Relaxed structures from a DFT study of the aqueous oxidation of the Ge-H bond of Ge(GeH3)2(OH)-H (a cluster model of germanium) by H2O2; 3 further explicit waters, one-step oxidation

They can include metastable forms and fragments. Learned potentials proposed many of the starting structures.

The reactants' complex (3 Ge, 16 H and 6 O atoms, singlet), relaxed in B3LYP-D4 in a continuum of water:
25
pbc="F F F"
O -0.581 -0.448 0.334
Ge 0.382 -0.745 1.889
Ge 0.673 1.519 2.736
Ge 2.41 -1.91 1.189
H -0.528 -1.62 2.783
O 0.269 0.225 -2.697
O 0.82 0.91 -1.552
O -0.341 -2.307 -1.672
O -2.114 1.413 -2.797
O -2.612 1.273 -0.113
H -0.06 -1.504 -2.167
H -0.698 2.211 2.874
H 1.368 1.495 4.11
H 1.54 2.322 1.747
H 3.235 -2.351 2.414
H 3.268 -0.971 0.32
H 2.042 -3.156 0.357
H -0.616 0.683 -2.818
H 0.354 0.463 -0.792
H -0.611 -1.244 -0.251
H 0.484 -2.776 -1.468
H -2.067 2.34 -3.078
H -2.342 1.444 -1.832
H -1.884 0.642 0.125
H -2.395 2.092 0.359

The products' complex (3 Ge, 16 H and 6 O atoms, singlet), relaxed in B3LYP-D4 in a continuum of water:
25
pbc="F F F"
O -0.43 -0.998 -0.973
Ge 1.011 -0.151 -0.222
Ge 2.212 -1.92 0.961
Ge 2.083 1.278 -1.888
H -0.109 0.527 1.752
O 0.298 1.019 0.994
O -1.501 2.637 -0.233
O -0.92 -0.503 2.934
O -1.946 -2.122 0.978
O -1.86 0.918 -2.333
H -0.958 -0.364 -1.523
H 3.002 -2.774 -0.048
H 1.209 -2.811 1.716
H 3.19 -1.28 1.962
H 2.423 0.436 -3.131
H 1.128 2.419 -2.282
H 3.378 1.869 -1.302
H -0.869 2.073 0.285
H -2.293 2.707 0.322
H -1.327 -1.138 2.291
H -0.272 -1.027 3.428
H -2.88 -1.937 0.799
H -1.45 -1.726 0.213
H -1.772 1.602 -1.622
H -1.346 1.264 -3.078
